Relaxed structures from a DFT study of gaseous SiClI2; name: chlorodiiodosilyl radical

They can include metastable forms and fragments. An ion may have rearranged or come apart. Learned potentials proposed many of the starting structures.

The neutral form of SiClI2 (1 Cl, 2 I and 1 Si atoms, doublet), relaxed in ωB97X-D3(BJ):
4
pbc="F F F"
Si -0.432 -0.076 -0.368
Cl 1.057 -1.169 -1.247
I 0.269 2.226 -0.206
I -0.893 -0.98 1.82

The cation of SiClI2 (1 Cl, 2 I and 1 Si atoms, charge +1, singlet), relaxed in ωB97X-D3(BJ):
4
pbc="F F F"
Si 0.043 -0.032 -0.027
Cl 1.451 -1.077 -0.915
I -0.188 2.196 -0.572
I -1.307 -1.087 1.514

The anion of SiClI2 (1 Cl, 2 I and 1 Si atoms, charge -1, singlet), relaxed in ωB97X-D3(BJ):
4
pbc="F F F"
Si 0.515 0.235 -0.717
Cl -0.917 1.748 -0.128
I -1.111 -1.767 -0.774
I 1.513 -0.216 1.619
